Relaxed structures from a DFT study of the gas-phase silylation Nb(N(CH3)2)5 + SiH4 → Nb(N(CH3)2)4(SiH3) + HN(CH3)2

They can include metastable forms and fragments. Learned potentials proposed many of the starting structures.

A free molecule (8 C, 27 H, 4 N, 1 Nb and 1 Si atoms, singlet), relaxed in ωB97X-D3(BJ):
41
pbc="F F F"
Nb 0.001 0.072 -0.044
C -1.938 -1.82 1.303
H -2.915 -1.527 1.733
H -1.988 -2.901 1.07
H -1.175 -1.668 2.081
N -1.625 -1.039 0.121
C -2.623 -1.186 -0.924
H -3.617 -0.843 -0.576
H -2.727 -2.244 -1.234
H -2.347 -0.591 -1.805
C 2.027 -1.241 1.781
H 2.422 -2.26 1.6
H 2.764 -0.707 2.412
H 1.097 -1.328 2.36
N 1.79 -0.536 0.536
C 3.001 -0.368 -0.25
H 2.779 0.16 -1.187
H 3.458 -1.345 -0.496
H 3.755 0.222 0.305
C 0.513 -1.676 -2.208
H -0.26 -2.127 -2.858
H 0.494 -2.222 -1.251
H 1.501 -1.862 -2.671
N 0.278 -0.247 -2.016
C 0.313 0.429 -3.292
H 1.294 0.296 -3.789
H 0.136 1.506 -3.189
H -0.457 0.026 -3.979
C 0.649 1.809 2.406
H 0.543 2.893 2.209
H 0.552 1.66 3.498
H 1.659 1.503 2.102
N -0.36 1.034 1.7
C -1.687 1.476 2.105
H -2.465 0.912 1.573
H -1.839 2.553 1.898
H -1.826 1.325 3.192
Si -0.249 2.541 -0.897
H 0.957 3.046 -1.63
H -1.391 2.712 -1.855
H -0.496 3.564 0.166

The products' complex (10 C, 34 H, 5 N, 1 Nb and 1 Si atoms, singlet), relaxed in ωB97X-D3(BJ):
51
pbc="F F F"
Nb 0.221 -0.081 0.078
C -1.201 0.694 2.715
H -1.659 1.672 2.96
H -0.944 0.218 3.682
H -1.959 0.068 2.224
N -0.016 0.831 1.884
C 0.915 1.755 2.508
H 1.133 1.451 3.551
H 0.507 2.783 2.541
H 1.861 1.794 1.954
C 0.735 -0.012 -3.134
H 0.093 -0.441 -3.93
H 0.533 1.064 -3.087
H 1.785 -0.141 -3.469
N 0.498 -0.663 -1.864
C 0.68 -2.102 -2.038
H 0.587 -2.639 -1.085
H 1.68 -2.33 -2.455
H -0.069 -2.517 -2.741
C 2.523 -0.888 1.958
H 1.71 -0.775 2.684
H 3.341 -0.2 2.243
H 2.919 -1.919 2.034
N 2.059 -0.628 0.604
C 3.173 -0.781 -0.325
H 3.997 -0.095 -0.054
H 2.863 -0.547 -1.348
H 3.573 -1.812 -0.295
C -2.155 2.395 -0.021
H -1.873 2.433 1.035
H -1.532 3.116 -0.566
H -3.212 2.697 -0.134
N -1.919 1.047 -0.563
C -2.25 1.025 -1.996
H -2.049 0.034 -2.418
H -1.606 1.747 -2.513
H -3.305 1.301 -2.174
C -0.808 -2.42 1.57
H -0.542 -3.447 1.248
H -1.669 -2.503 2.264
H 0.038 -2.022 2.147
N -1.115 -1.568 0.434
C -2.248 -2.076 -0.3
H -2.372 -1.548 -1.254
H -2.117 -3.149 -0.543
H -3.198 -1.996 0.271
Si 1.056 2.278 -0.879
H 2.447 2.173 -1.437
H 0.29 2.921 -2.001
H -2.544 0.408 -0.083
H 1.145 3.394 0.12
